Relaxed structures: GeSbSe3

In GeSbSe3, every Se atom was replaced by S or Te. Each began in the structure of GeSbSe3, and the atoms and the lattice relaxed within its symmetry.

GeSbSe3 (R-3), relaxed in LDA (GPAW):
{"group": "R-3", "cell": {"a": 6.71, "c": 19.191}, "sites": [["Ge", "6c", 0, 0, 0.4383], ["Sb", "6c", 0, 0, 0.1664], ["Se", "18f", 0.0021, 0.3408, 0.4038]]}

GeSbS3 (R-3), relaxed in optPBE-vdW (VASP):
{"group": "R-3", "cell": {"a": 6.595, "c": 19.972}, "sites": [["Ge", "6c", 0, 0, 0.4401], ["S", "18f", 0.0003, 0.3356, 0.0769], ["Sb", "6c", 0, 0, 0.1672]]}

GeSbS3 (R-3), relaxed in LDA (GPAW):
{"group": "R-3", "cell": {"a": 6.433, "c": 18.67}, "sites": [["Ge", "6c", 0, 0, 0.4372], ["S", "18f", 0.0007, 0.3302, 0.7393], ["Sb", "6c", 0, 0, 0.1641]]}

GeSbS3 (R-3), relaxed in r2SCAN+D3(BJ) (VASP):
{"group": "R-3", "cell": {"a": 6.488, "c": 19.524}, "sites": [["Ge", "6c", 0, 0, 0.4397], ["S", "18f", 0.0013, 0.6624, 0.9237], ["Sb", "6c", 0, 0, 0.169]]}

GeSbS3 (R-3), relaxed in HSE06+D3(BJ) (VASP):
{"group": "R-3", "cell": {"a": 6.421, "c": 18.959}, "sites": [["Ge", "6c", 0, 0, 0.4382], ["S", "18f", 0.0009, 0.6693, 0.2588], ["Sb", "6c", 0, 0, 0.1662]]}

GeSbTe3 (R-3), relaxed in LDA (GPAW):
{"group": "R-3", "cell": {"a": 7.186, "c": 20.179}, "sites": [["Ge", "6c", 0, 0, 0.4408], ["Sb", "6c", 0, 0, 0.1654], ["Te", "18f", 0.0046, 0.658, 0.4027]]}

GeSbTe3 (R-3), relaxed in HSE06+D3(BJ) (VASP):
{"group": "R-3", "cell": {"a": 7.13, "c": 20.451}, "sites": [["Ge", "6c", 0, 0, 0.4416], ["Sb", "6c", 0, 0, 0.1657], ["Te", "18f", 0.0042, 0.3467, 0.4039]]}

GeSbS3 (R-3), held on the lattice of GeSbSe3, relaxed in rVV10 (our DFT code):
{"group": "R-3", "cell": {"a": 6.928, "c": 19.967}, "sites": [["Ge", "6c", 0, 0, 0.4397], ["S", "18f", 0.0014, 0.3589, 0.9231], ["Sb", "6c", 0, 0, 0.1811]]}

GeSbS3 (R-3), held on the lattice of GeSbSe3, relaxed in LDA (GPAW):
{"group": "R-3", "cell": {"a": 6.711, "c": 19.191}, "sites": [["Ge", "6c", 0, 0, 0.4391], ["S", "18f", 0.0052, 0.6487, 0.922], ["Sb", "6c", 0, 0, 0.171]]}

GeSbS3 (R-3), held on the lattice of GeSbSe3, relaxed in r2SCAN+D3(BJ) (VASP):
{"group": "R-3", "cell": {"a": 6.767, "c": 20.233}, "sites": [["Ge", "6c", 0, 0, 0.4416], ["S", "18f", 0.003, 0.6351, 0.9227], ["Sb", "6c", 0, 0, 0.1845]]}

GeSbS3 (R-3), held on the lattice of GeSbSe3, relaxed in HSE06+D3(BJ) (VASP):
{"group": "R-3", "cell": {"a": 6.679, "c": 19.529}, "sites": [["Ge", "6c", 0, 0, 0.4399], ["S", "18f", 0.0043, 0.6419, 0.9237], ["Sb", "6c", 0, 0, 0.1817]]}
